Relaxed structures from a DFT study of a neutral S atom on N's site in clean GaN(10-10)

They can include metastable forms and reference structures, such as a clean host or a free molecule. Learned potentials proposed many of the starting structures, and made any amorphous part.

A slab (Ga80H16N79S, net moment 1 μB), relaxed in r2SCAN+rVV10 with the first 48 atoms held:
176
Lattice="12.7076 0 0 0 10.3482 0 0 0 27.5" pbc="T T F"
H 0 4.658 6
H 3.177 4.658 6
H 6.354 4.658 6
H 9.531 4.658 6
H 0 9.832 6
H 3.177 9.832 6
H 6.354 9.832 6
H 9.531 9.832 6
H 0 2.281 6.529
H 3.177 2.281 6.529
H 6.354 2.281 6.529
H 9.531 2.281 6.529
H 0 7.455 6.529
H 3.177 7.455 6.529
H 6.354 7.455 6.529
H 9.531 7.455 6.529
Ga 0 0 7.483
Ga 3.177 0 7.483
Ga 6.354 0 7.483
Ga 9.531 0 7.483
N 0 1.949 7.483
N 3.177 1.949 7.483
N 6.354 1.949 7.483
N 9.531 1.949 7.483
Ga 0 5.174 7.483
Ga 3.177 5.174 7.483
Ga 6.354 5.174 7.483
Ga 9.531 5.174 7.483
N 0 7.123 7.483
N 3.177 7.123 7.483
N 6.354 7.123 7.483
N 9.531 7.123 7.483
Ga 1.589 2.587 8.4
Ga 4.765 2.587 8.4
Ga 7.942 2.587 8.4
Ga 11.119 2.587 8.4
N 1.589 4.536 8.4
N 4.765 4.536 8.4
N 7.942 4.536 8.4
N 11.119 4.536 8.4
Ga 1.589 7.761 8.4
Ga 4.765 7.761 8.4
Ga 7.942 7.761 8.4
Ga 11.119 7.761 8.4
N 1.589 9.71 8.4
N 4.765 9.71 8.4
N 7.942 9.71 8.4
N 11.119 9.71 8.4
N 1.589 1.931 10.218
N 4.765 1.932 10.217
N 7.942 1.931 10.218
N 11.119 1.932 10.219
Ga 1.589 5.148 10.23
Ga 4.765 5.148 10.229
Ga 7.942 5.148 10.23
Ga 11.119 5.147 10.231
N 1.589 7.105 10.217
N 4.765 7.105 10.217
N 7.942 7.105 10.217
N 11.119 7.104 10.217
Ga 1.588 10.323 10.229
Ga 4.765 10.323 10.229
Ga 7.942 10.323 10.229
Ga 11.119 10.323 10.229
Ga 0.001 2.571 11.148
Ga 3.177 2.571 11.147
Ga 6.354 2.571 11.147
Ga 9.529 2.571 11.148
Ga 0 7.745 11.143
Ga 3.177 7.746 11.143
Ga 6.354 7.746 11.143
Ga 9.531 7.745 11.143
N 0.002 4.518 11.159
N 3.178 4.519 11.159
N 6.353 4.519 11.159
N 9.529 4.518 11.159
N 0 9.693 11.155
N 3.177 9.693 11.155
N 6.354 9.693 11.155
N 9.531 9.693 11.155
N 0.004 1.931 12.983
N 3.179 1.931 12.98
N 6.352 1.931 12.98
N 9.527 1.931 12.983
Ga 0.003 5.151 12.991
Ga 3.179 5.153 12.99
Ga 6.352 5.153 12.99
Ga 9.528 5.151 12.991
N 0 7.102 12.976
N 3.177 7.104 12.976
N 6.354 7.104 12.976
N 9.531 7.102 12.976
Ga 0 10.328 12.988
Ga 3.177 10.328 12.988
Ga 6.354 10.328 12.988
Ga 9.531 10.328 12.988
Ga 1.595 2.57 13.902
Ga 4.765 2.571 13.898
Ga 7.936 2.57 13.902
Ga 11.119 2.571 13.892
N 1.595 4.518 13.912
N 4.765 4.52 13.914
N 7.936 4.518 13.911
N 11.119 4.517 13.9
Ga 1.587 7.748 13.886
Ga 4.765 7.75 13.884
Ga 7.943 7.748 13.886
Ga 11.119 7.747 13.886
N 1.588 9.694 13.901
N 4.765 9.694 13.9
N 7.943 9.694 13.901
N 11.119 9.693 13.901
N 1.603 1.936 15.745
N 4.765 1.928 15.734
N 7.928 1.936 15.745
N 11.119 1.925 15.733
Ga 11.119 5.142 15.746
N 1.588 7.094 15.726
N 4.765 7.103 15.726
N 7.943 7.094 15.726
N 11.119 7.099 15.727
Ga 1.586 10.328 15.749
Ga 4.765 10.323 15.748
Ga 7.945 10.328 15.749
Ga 1.59 5.138 15.757
Ga 7.941 5.138 15.757
Ga 4.765 5.152 15.755
Ga 11.119 10.317 15.752
Ga 0.004 2.582 16.611
Ga 9.527 2.582 16.611
Ga 0 7.76 16.601
Ga 3.173 7.772 16.591
Ga 6.358 7.772 16.591
Ga 9.531 7.76 16.601
N 3.174 9.701 16.642
N 6.357 9.701 16.642
Ga 3.206 2.569 16.665
Ga 6.324 2.569 16.665
N 3.194 4.52 16.686
N 6.337 4.52 16.686
N 9.533 4.521 16.652
N 12.706 4.521 16.652
N 0.001 9.696 16.652
N 9.53 9.696 16.652
N 3.192 1.906 18.517
N 6.338 1.906 18.517
N 9.535 1.901 18.503
N 12.704 1.901 18.503
Ga 3.078 5.154 18.543
Ga 6.453 5.154 18.543
N 3.16 7.087 18.475
N 6.371 7.087 18.475
N 9.535 7.074 18.494
N 12.703 7.074 18.494
Ga 9.552 5.128 18.578
Ga 12.686 5.128 18.577
Ga 3.163 10.304 18.566
Ga 6.368 10.304 18.566
Ga 9.534 10.308 18.584
Ga 12.704 10.308 18.584
Ga 1.598 2.699 19.141
Ga 7.932 2.699 19.141
Ga 11.119 2.717 19.142
Ga 1.577 7.903 19.132
Ga 4.765 7.875 19.128
Ga 7.954 7.903 19.132
Ga 11.119 7.896 19.134
N 4.765 9.672 19.34
N 1.549 4.496 19.382
N 7.982 4.496 19.382
N 11.119 4.509 19.396
N 1.584 9.69 19.385
N 7.947 9.69 19.385
N 11.119 9.685 19.384
Ga 4.765 2.293 19.658
S 4.765 4.652 19.984

A slab (Ga80H16N79S, net moment 1 μB), relaxed in r2SCAN+rVV10 with the first 48 atoms held:
176
Lattice="12.7076 0 0 0 10.3482 0 0 0 27.5" pbc="T T F"
H 0 4.658 6
H 3.177 4.658 6
H 6.354 4.658 6
H 9.531 4.658 6
H 0 9.832 6
H 3.177 9.832 6
H 6.354 9.832 6
H 9.531 9.832 6
H 0 2.281 6.529
H 3.177 2.281 6.529
H 6.354 2.281 6.529
H 9.531 2.281 6.529
H 0 7.455 6.529
H 3.177 7.455 6.529
H 6.354 7.455 6.529
H 9.531 7.455 6.529
Ga 0 0 7.483
Ga 3.177 0 7.483
Ga 6.354 0 7.483
Ga 9.531 0 7.483
N 0 1.949 7.483
N 3.177 1.949 7.483
N 6.354 1.949 7.483
N 9.531 1.949 7.483
Ga 0 5.174 7.483
Ga 3.177 5.174 7.483
Ga 6.354 5.174 7.483
Ga 9.531 5.174 7.483
N 0 7.123 7.483
N 3.177 7.123 7.483
N 6.354 7.123 7.483
N 9.531 7.123 7.483
Ga 1.589 2.587 8.4
Ga 4.765 2.587 8.4
Ga 7.942 2.587 8.4
Ga 11.119 2.587 8.4
N 1.589 4.536 8.4
N 4.765 4.536 8.4
N 7.942 4.536 8.4
N 11.119 4.536 8.4
Ga 1.589 7.761 8.4
Ga 4.765 7.761 8.4
Ga 7.942 7.761 8.4
Ga 11.119 7.761 8.4
N 1.589 9.71 8.4
N 4.765 9.71 8.4
N 7.942 9.71 8.4
N 11.119 9.71 8.4
N 1.589 1.931 10.218
N 4.765 1.931 10.218
N 7.943 1.931 10.219
N 11.118 1.93 10.217
Ga 1.588 5.148 10.229
Ga 4.765 5.148 10.229
Ga 7.943 5.147 10.229
Ga 11.119 5.148 10.229
N 1.589 7.105 10.217
N 4.765 7.105 10.217
N 7.942 7.105 10.216
N 11.119 7.105 10.216
Ga 1.588 10.322 10.231
Ga 4.765 10.322 10.231
Ga 7.943 10.322 10.231
Ga 11.12 10.322 10.231
Ga 3.176 2.571 11.146
Ga 6.355 2.571 11.144
Ga 9.532 2.57 11.15
Ga 12.706 2.571 11.144
Ga 0 7.746 11.143
Ga 3.177 7.746 11.145
Ga 6.354 7.746 11.142
Ga 9.531 7.746 11.143
N 0 4.518 11.155
N 3.177 4.518 11.157
N 6.353 4.518 11.155
N 9.531 4.517 11.155
N 0.001 9.693 11.16
N 3.177 9.693 11.161
N 6.353 9.693 11.159
N 9.531 9.694 11.16
N 3.175 1.931 12.982
N 6.355 1.928 12.978
N 9.534 1.93 12.986
N 12.705 1.927 12.975
Ga -0.001 5.153 12.987
Ga 3.176 5.152 12.989
Ga 6.354 5.153 12.986
Ga 9.532 5.152 12.986
N 0 7.104 12.975
N 3.177 7.104 12.978
N 6.353 7.104 12.975
N 9.531 7.103 12.973
Ga 0 10.325 12.995
Ga 3.175 10.327 12.994
Ga 6.353 10.325 12.994
Ga 9.534 10.327 12.996
Ga 1.577 2.57 13.887
Ga 4.769 2.57 13.884
Ga 7.943 2.571 13.892
Ga 11.127 2.571 13.905
N 1.588 4.517 13.903
N 4.766 4.517 13.905
N 7.941 4.518 13.899
N 11.119 4.518 13.899
Ga 1.587 7.749 13.888
Ga 4.766 7.749 13.886
Ga 7.944 7.747 13.884
Ga 11.118 7.748 13.887
N 1.59 9.695 13.915
N 4.764 9.696 13.915
N 7.941 9.694 13.909
N 11.121 9.695 13.913
N 1.585 1.921 15.729
N 4.762 1.925 15.739
N 7.938 1.927 15.736
N 11.139 1.932 15.746
Ga 7.947 5.143 15.744
Ga 11.121 5.14 15.747
Ga 1.572 5.151 15.748
Ga 4.774 5.152 15.749
N 1.578 7.101 15.725
N 4.775 7.101 15.725
N 7.943 7.1 15.721
N 11.118 7.099 15.72
Ga 1.589 10.312 15.773
Ga 4.758 10.313 15.77
Ga 7.945 10.319 15.76
Ga 11.128 10.327 15.769
Ga 3.161 2.642 16.525
Ga 6.351 2.578 16.619
Ga 9.54 2.586 16.598
N -0.001 4.511 16.643
Ga 3.175 7.725 16.602
Ga 6.362 7.774 16.595
Ga 9.534 7.757 16.599
Ga 12.698 7.779 16.603
Ga 0.028 2.573 16.69
N 3.176 4.543 16.651
N 6.355 4.514 16.65
N 9.529 4.524 16.651
N 0.004 9.713 16.683
N 3.177 9.665 16.673
N 6.352 9.71 16.671
N 9.532 9.693 16.658
N 6.387 1.895 18.535
N 9.524 1.886 18.48
Ga 12.672 5.131 18.54
Ga 6.399 5.161 18.545
N 3.183 7.038 18.478
N 6.4 7.077 18.466
N 9.53 7.079 18.493
N 12.648 7.061 18.451
N 12.704 1.924 18.558
Ga 3.143 5.085 18.596
Ga 9.535 5.137 18.581
Ga 3.167 10.022 18.641
Ga 0.02 10.321 18.647
Ga 6.342 10.281 18.614
Ga 9.535 10.299 18.588
S 3.067 1.925 18.766
Ga 7.986 2.719 19.135
Ga 11.092 2.697 19.137
Ga 7.96 7.906 19.14
Ga 11.111 7.907 19.136
Ga 1.546 7.737 19.164
Ga 4.792 7.778 19.154
Ga 4.989 2.851 19.323
N 7.948 4.508 19.385
N 11.105 4.494 19.376
N 4.801 4.63 19.414
N 1.536 4.662 19.435
N 1.554 9.532 19.422
N 4.796 9.57 19.427
N 7.946 9.693 19.402
N 11.115 9.692 19.405
Ga 1.188 2.887 19.91

A slab (Ga80H16N79S, net moment 1 μB), relaxed in r2SCAN+rVV10 with the first 48 atoms held:
176
Lattice="12.7076 0 0 0 10.3482 0 0 0 27.5" pbc="T T F"
H 0 4.658 6
H 3.177 4.658 6
H 6.354 4.658 6
H 9.531 4.658 6
H 0 9.832 6
H 3.177 9.832 6
H 6.354 9.832 6
H 9.531 9.832 6
H 0 2.281 6.529
H 3.177 2.281 6.529
H 6.354 2.281 6.529
H 9.531 2.281 6.529
H 0 7.455 6.529
H 3.177 7.455 6.529
H 6.354 7.455 6.529
H 9.531 7.455 6.529
Ga 0 0 7.483
Ga 3.177 0 7.483
Ga 6.354 0 7.483
Ga 9.531 0 7.483
N 0 1.949 7.483
N 3.177 1.949 7.483
N 6.354 1.949 7.483
N 9.531 1.949 7.483
Ga 0 5.174 7.483
Ga 3.177 5.174 7.483
Ga 6.354 5.174 7.483
Ga 9.531 5.174 7.483
N 0 7.123 7.483
N 3.177 7.123 7.483
N 6.354 7.123 7.483
N 9.531 7.123 7.483
Ga 1.589 2.587 8.4
Ga 4.765 2.587 8.4
Ga 7.942 2.587 8.4
Ga 11.119 2.587 8.4
N 1.589 4.536 8.4
N 4.765 4.536 8.4
N 7.942 4.536 8.4
N 11.119 4.536 8.4
Ga 1.589 7.761 8.4
Ga 4.765 7.761 8.4
Ga 7.942 7.761 8.4
Ga 11.119 7.761 8.4
N 1.589 9.71 8.4
N 4.765 9.71 8.4
N 7.942 9.71 8.4
N 11.119 9.71 8.4
N 1.589 1.931 10.219
N 4.764 1.932 10.219
N 7.944 1.93 10.218
N 11.118 1.93 10.218
Ga 1.588 5.148 10.228
Ga 4.765 5.148 10.228
Ga 7.948 5.149 10.224
Ga 11.113 5.149 10.225
N 1.588 7.106 10.219
N 4.766 7.106 10.219
N 7.944 7.106 10.218
N 11.118 7.106 10.218
Ga 1.588 10.322 10.231
Ga 4.765 10.322 10.231
Ga 7.944 10.322 10.231
Ga 11.117 10.322 10.231
Ga 3.176 2.572 11.149
Ga 6.355 2.567 11.147
Ga 12.706 2.567 11.148
N 6.36 4.515 11.14
N 12.702 4.515 11.14
Ga 3.177 7.747 11.146
Ga 6.356 7.749 11.144
Ga 12.705 7.749 11.145
Ga 9.532 2.57 11.152
N 3.177 4.52 11.159
N 9.53 4.518 11.159
Ga 9.531 7.747 11.15
N -0.001 9.694 11.159
N 3.177 9.694 11.16
N 6.355 9.695 11.159
N 9.531 9.693 11.162
N 3.176 1.937 12.987
N 6.355 1.932 12.983
N 9.532 1.93 12.985
N 12.706 1.931 12.982
Ga 3.176 5.154 12.989
Ga 6.38 5.151 12.957
Ga 9.532 5.152 12.993
Ga 12.681 5.15 12.959
N 3.177 7.102 12.984
N 6.357 7.103 12.979
N 9.53 7.104 12.983
N 12.705 7.102 12.979
Ga 3.176 10.333 12.993
Ga 6.36 10.33 12.993
Ga 9.532 10.327 12.999
Ga 12.702 10.329 12.994
Ga 1.584 2.557 13.911
Ga 4.765 2.558 13.909
Ga 7.945 2.57 13.903
Ga 11.121 2.57 13.911
N 1.566 4.514 13.873
N 4.789 4.515 13.872
N 7.944 4.52 13.912
N 11.116 4.52 13.911
Ga 7.944 7.748 13.9
Ga 11.118 7.747 13.902
Ga 1.586 7.761 13.882
Ga 4.767 7.762 13.88
N 1.588 9.693 13.9
N 4.766 9.695 13.9
N 7.942 9.693 13.913
N 11.12 9.693 13.914
Ga 1.381 5.219 15.648
Ga 4.966 5.22 15.646
N 1.565 1.871 15.731
N 4.779 1.879 15.736
N 7.943 1.928 15.743
N 11.128 1.93 15.747
N 1.568 7.136 15.734
N 4.788 7.137 15.734
N 7.946 7.097 15.741
N 11.114 7.095 15.739
Ga 7.974 5.14 15.77
Ga 11.09 5.136 15.772
Ga 1.569 10.262 15.768
Ga 4.778 10.269 15.765
Ga 7.948 10.322 15.767
Ga 11.12 10.327 15.771
Ga 6.351 2.572 16.63
Ga 9.539 2.574 16.632
Ga 6.377 7.774 16.64
Ga 9.533 7.767 16.624
Ga 12.683 7.772 16.644
Ga 3.156 2.275 16.693
Ga 0.02 2.569 16.68
N 6.392 4.518 16.683
N 9.529 4.512 16.677
N 12.668 4.515 16.678
Ga 3.177 7.725 16.662
N 3.178 9.675 16.691
N 6.367 9.699 16.682
N 9.531 9.7 16.668
N 12.693 9.695 16.685
S 3.176 4.536 16.781
N 0.017 1.929 18.528
N 6.351 1.926 18.52
N 9.529 1.907 18.522
N 6.351 7.078 18.524
N 9.53 7.081 18.51
N 12.702 7.064 18.514
N 3.165 1.88 18.579
Ga 0.022 5.109 18.635
Ga 6.349 5.135 18.635
Ga 9.537 5.135 18.608
N 3.188 7.085 18.619
Ga 6.361 10.329 18.612
Ga 9.535 10.313 18.608
Ga 12.704 10.347 18.629
Ga 3.172 10.305 18.684
Ga 3.159 5.204 19.122
Ga 4.743 2.702 19.193
Ga 7.948 2.732 19.159
Ga 11.135 2.717 19.165
Ga 1.56 7.898 19.18
Ga 4.789 7.927 19.189
Ga 7.949 7.899 19.158
Ga 11.121 7.894 19.158
N 7.947 4.523 19.405
N 11.114 4.513 19.398
N 1.569 9.678 19.417
N 4.788 9.709 19.436
N 7.944 9.691 19.399
N 11.117 9.684 19.402
N 1.534 4.5 19.543
N 4.82 4.489 19.546
Ga 1.567 2.606 19.63

A slab (Ga80H16N79S, net moment 1 μB), relaxed in r2SCAN+rVV10 with the first 48 atoms held:
176
Lattice="12.7076 0 0 0 10.3482 0 0 0 27.5" pbc="T T F"
H 0 4.658 6
H 3.177 4.658 6
H 6.354 4.658 6
H 9.531 4.658 6
H 0 9.832 6
H 3.177 9.832 6
H 6.354 9.832 6
H 9.531 9.832 6
H 0 2.281 6.529
H 3.177 2.281 6.529
H 6.354 2.281 6.529
H 9.531 2.281 6.529
H 0 7.455 6.529
H 3.177 7.455 6.529
H 6.354 7.455 6.529
H 9.531 7.455 6.529
Ga 0 0 7.483
Ga 3.177 0 7.483
Ga 6.354 0 7.483
Ga 9.531 0 7.483
N 0 1.949 7.483
N 3.177 1.949 7.483
N 6.354 1.949 7.483
N 9.531 1.949 7.483
Ga 0 5.174 7.483
Ga 3.177 5.174 7.483
Ga 6.354 5.174 7.483
Ga 9.531 5.174 7.483
N 0 7.123 7.483
N 3.177 7.123 7.483
N 6.354 7.123 7.483
N 9.531 7.123 7.483
Ga 1.589 2.587 8.4
Ga 4.765 2.587 8.4
Ga 7.942 2.587 8.4
Ga 11.119 2.587 8.4
N 1.589 4.536 8.4
N 4.765 4.536 8.4
N 7.942 4.536 8.4
N 11.119 4.536 8.4
Ga 1.589 7.761 8.4
Ga 4.765 7.761 8.4
Ga 7.942 7.761 8.4
Ga 11.119 7.761 8.4
N 1.589 9.71 8.4
N 4.765 9.71 8.4
N 7.942 9.71 8.4
N 11.119 9.71 8.4
N 1.572 1.925 10.208
N 4.765 1.931 10.216
N 7.959 1.925 10.208
N 11.119 1.931 10.221
Ga 4.765 5.149 10.231
Ga 11.119 5.147 10.232
Ga 1.582 5.151 10.229
Ga 7.948 5.151 10.229
N 1.586 7.107 10.218
N 4.765 7.106 10.22
N 7.945 7.107 10.218
N 11.119 7.105 10.219
Ga 1.583 10.317 10.232
Ga 4.765 10.32 10.231
Ga 7.948 10.317 10.232
Ga 11.119 10.321 10.234
Ga 3.153 2.57 11.111
Ga 6.378 2.57 11.111
Ga 3.174 7.748 11.144
Ga 6.357 7.748 11.144
Ga 9.536 2.57 11.157
Ga 12.703 2.57 11.157
N -0.001 4.518 11.162
N 3.173 4.516 11.154
N 6.357 4.516 11.154
N 9.532 4.518 11.162
Ga 9.533 7.745 11.153
Ga 12.705 7.745 11.153
N -0.001 9.693 11.167
N 3.176 9.694 11.16
N 6.355 9.694 11.16
N 9.532 9.693 11.167
N 3.153 1.925 12.944
N 6.378 1.925 12.944
N 0.001 1.93 12.992
N 9.53 1.93 12.992
Ga 3.151 5.166 12.985
Ga 6.38 5.166 12.985
Ga 9.536 5.15 12.999
Ga 12.703 5.15 12.999
N -0.001 7.104 12.986
N 3.16 7.104 12.976
N 6.37 7.104 12.976
N 9.532 7.104 12.986
Ga 3.176 10.314 13
Ga 6.354 10.313 13
Ga 9.533 10.328 13.005
Ga 12.706 10.328 13.005
Ga 4.765 2.667 13.65
Ga 1.585 2.57 13.923
Ga 7.945 2.57 13.923
Ga 11.119 2.569 13.915
N 1.585 4.513 13.914
N 7.946 4.513 13.914
N 11.119 4.517 13.919
N 4.765 4.563 13.886
Ga 4.765 7.686 13.884
Ga 11.119 7.744 13.907
Ga 1.581 7.753 13.907
Ga 7.95 7.753 13.907
N 4.765 9.635 13.891
N 1.59 9.701 13.924
N 7.94 9.701 13.924
N 11.119 9.691 13.92
N 1.567 7.092 15.736
N 7.964 7.092 15.736
N 11.119 7.098 15.745
N 1.556 1.924 15.766
S 4.765 1.894 15.766
N 7.974 1.924 15.766
N 11.119 1.917 15.752
Ga 1.563 5.149 15.765
Ga 4.765 5.112 15.79
Ga 7.968 5.149 15.765
Ga 11.119 5.141 15.776
N 4.765 7.084 15.751
Ga 4.765 9.98 15.792
Ga 1.59 10.31 15.791
Ga 7.941 10.309 15.791
Ga 11.119 10.311 15.779
Ga 9.537 7.76 16.636
Ga 12.701 7.76 16.636
Ga 9.558 2.576 16.659
Ga 12.681 2.576 16.659
N 9.538 4.513 16.679
N 12.7 4.513 16.679
N 3.147 4.569 16.691
N 6.384 4.569 16.691
Ga 3.146 7.684 16.663
Ga 6.385 7.684 16.663
N 3.144 9.624 16.704
N 6.387 9.624 16.704
N 9.533 9.695 16.684
N 12.705 9.695 16.684
Ga 2.966 2.679 16.849
Ga 6.564 2.679 16.849
N 0 7.072 18.517
N 3.164 7.056 18.548
N 6.366 7.056 18.548
N 9.531 7.071 18.517
N 3.144 1.909 18.611
N 6.387 1.909 18.61
N 9.541 1.9 18.554
N 12.697 1.9 18.554
Ga 0.001 5.128 18.614
Ga 9.53 5.128 18.614
Ga 9.533 10.302 18.628
Ga 12.705 10.302 18.628
Ga 3.19 5.111 18.67
Ga 6.341 5.111 18.67
Ga 3.172 10.32 18.653
Ga 6.359 10.32 18.653
Ga 11.119 2.723 19.195
Ga 1.584 7.888 19.179
Ga 4.765 7.871 19.163
Ga 7.947 7.888 19.179
Ga 11.119 7.883 19.164
Ga 1.565 2.698 19.282
Ga 7.965 2.698 19.282
N 1.573 4.504 19.423
N 4.765 4.484 19.393
N 7.958 4.504 19.423
N 11.119 4.518 19.414
N 1.58 9.677 19.428
N 4.765 9.659 19.389
N 7.951 9.676 19.428
N 11.119 9.672 19.417
Ga 4.766 2.627 19.626

A slab (Ga80H16N79S, net moment 1 μB), relaxed in r2SCAN+rVV10 with the first 48 atoms held:
176
Lattice="12.7076 0 0 0 10.3482 0 0 0 27.5" pbc="T T F"
H 0 4.658 6
H 3.177 4.658 6
H 6.354 4.658 6
H 9.531 4.658 6
H 0 9.832 6
H 3.177 9.832 6
H 6.354 9.832 6
H 9.531 9.832 6
H 0 2.281 6.529
H 3.177 2.281 6.529
H 6.354 2.281 6.529
H 9.531 2.281 6.529
H 0 7.455 6.529
H 3.177 7.455 6.529
H 6.354 7.455 6.529
H 9.531 7.455 6.529
Ga 0 0 7.483
Ga 3.177 0 7.483
Ga 6.354 0 7.483
Ga 9.531 0 7.483
N 0 1.949 7.483
N 3.177 1.949 7.483
N 6.354 1.949 7.483
N 9.531 1.949 7.483
Ga 0 5.174 7.483
Ga 3.177 5.174 7.483
Ga 6.354 5.174 7.483
Ga 9.531 5.174 7.483
N 0 7.123 7.483
N 3.177 7.123 7.483
N 6.354 7.123 7.483
N 9.531 7.123 7.483
Ga 1.589 2.587 8.4
Ga 4.765 2.587 8.4
Ga 7.942 2.587 8.4
Ga 11.119 2.587 8.4
N 1.589 4.536 8.4
N 4.765 4.536 8.4
N 7.942 4.536 8.4
N 11.119 4.536 8.4
Ga 1.589 7.761 8.4
Ga 4.765 7.761 8.4
Ga 7.942 7.761 8.4
Ga 11.119 7.761 8.4
N 1.589 9.71 8.4
N 4.765 9.71 8.4
N 7.942 9.71 8.4
N 11.119 9.71 8.4
N 1.573 1.925 10.208
N 4.765 1.932 10.217
N 7.957 1.926 10.209
N 11.12 1.931 10.221
Ga 4.765 5.149 10.23
Ga 11.12 5.147 10.232
Ga 1.582 5.15 10.229
Ga 7.948 5.151 10.228
N 1.586 7.107 10.218
N 4.765 7.106 10.22
N 7.945 7.107 10.218
N 11.12 7.105 10.219
Ga 1.583 10.317 10.232
Ga 4.765 10.32 10.231
Ga 7.948 10.317 10.232
Ga 11.12 10.321 10.234
Ga 3.152 2.57 11.114
Ga 6.376 2.57 11.112
Ga 3.173 7.748 11.145
Ga 6.357 7.748 11.143
Ga 9.536 2.57 11.155
Ga 12.704 2.57 11.159
N 0 4.518 11.162
N 3.174 4.516 11.154
N 6.357 4.516 11.154
N 9.53 4.518 11.161
Ga 9.534 7.745 11.152
Ga 12.706 7.745 11.154
N 0 9.693 11.167
N 3.176 9.694 11.16
N 6.354 9.694 11.16
N 9.532 9.692 11.166
N 3.153 1.926 12.947
N 6.376 1.926 12.948
N 0.003 1.93 12.992
N 9.531 1.93 12.989
Ga 12.704 5.149 13
Ga 3.15 5.165 12.985
Ga 6.379 5.166 12.983
Ga 9.536 5.15 12.997
N 0 7.103 12.986
N 3.161 7.104 12.977
N 6.37 7.104 12.976
N 9.531 7.103 12.984
Ga -0.001 10.327 13.006
Ga 3.174 10.315 13
Ga 6.354 10.314 12.998
Ga 9.536 10.327 13.003
Ga 4.763 2.663 13.659
Ga 1.584 2.57 13.93
Ga 7.95 2.57 13.914
Ga 11.122 2.569 13.916
N 1.587 4.513 13.915
N 7.944 4.513 13.915
N 11.116 4.516 13.913
N 4.767 4.562 13.885
Ga 4.765 7.689 13.884
Ga 11.12 7.744 13.907
Ga 1.581 7.753 13.909
Ga 7.95 7.753 13.904
N 4.766 9.638 13.892
N 1.591 9.702 13.925
N 7.941 9.701 13.921
N 11.119 9.69 13.918
N 11.119 1.914 15.745
N 1.57 7.093 15.737
N 7.961 7.095 15.737
N 11.117 7.094 15.741
N 1.542 1.918 15.769
S 4.728 1.913 15.787
N 7.983 1.918 15.762
Ga 1.557 5.15 15.768
Ga 4.758 5.109 15.784
Ga 11.121 5.138 15.772
Ga 7.971 5.154 15.762
N 4.766 7.081 15.75
Ga 4.76 9.998 15.787
Ga 1.584 10.304 15.796
Ga 7.948 10.302 15.784
Ga 11.125 10.312 15.78
Ga 9.542 7.759 16.635
Ga 12.699 7.756 16.638
Ga 9.573 2.575 16.659
Ga 12.676 2.568 16.695
N 9.534 4.512 16.677
N 12.695 4.508 16.664
N 3.148 4.57 16.694
N 6.383 4.57 16.696
Ga 3.148 7.685 16.662
Ga 6.38 7.687 16.656
N 3.147 9.624 16.705
N 6.384 9.629 16.698
N 9.534 9.693 16.682
N 12.703 9.688 16.685
Ga 6.576 2.678 16.796
Ga 2.875 2.693 16.897
N 0.011 1.903 18.541
N 9.531 7.069 18.516
N 12.701 7.05 18.507
N 3.128 1.902 18.629
N 6.396 1.905 18.6
N 9.541 1.899 18.552
Ga 0.018 5.093 18.609
Ga 9.545 5.125 18.612
N 3.186 7.059 18.55
N 6.36 7.072 18.554
Ga 0.002 10.323 18.641
Ga 6.365 10.299 18.632
Ga 9.545 10.301 18.626
Ga 3.158 5.118 18.672
Ga 6.358 5.137 18.662
Ga 3.157 10.315 18.655
Ga 4.745 2.691 19.191
Ga 11.153 2.703 19.201
Ga 1.575 7.859 19.169
Ga 4.762 7.9 19.172
Ga 7.957 7.892 19.175
Ga 11.13 7.876 19.162
Ga 7.989 2.712 19.269
N 1.582 4.477 19.377
N 4.773 4.488 19.405
N 7.958 4.513 19.423
N 11.12 4.504 19.406
N 1.579 9.644 19.41
N 4.769 9.691 19.408
N 7.953 9.682 19.421
N 11.122 9.664 19.417
Ga 1.536 2.627 19.697
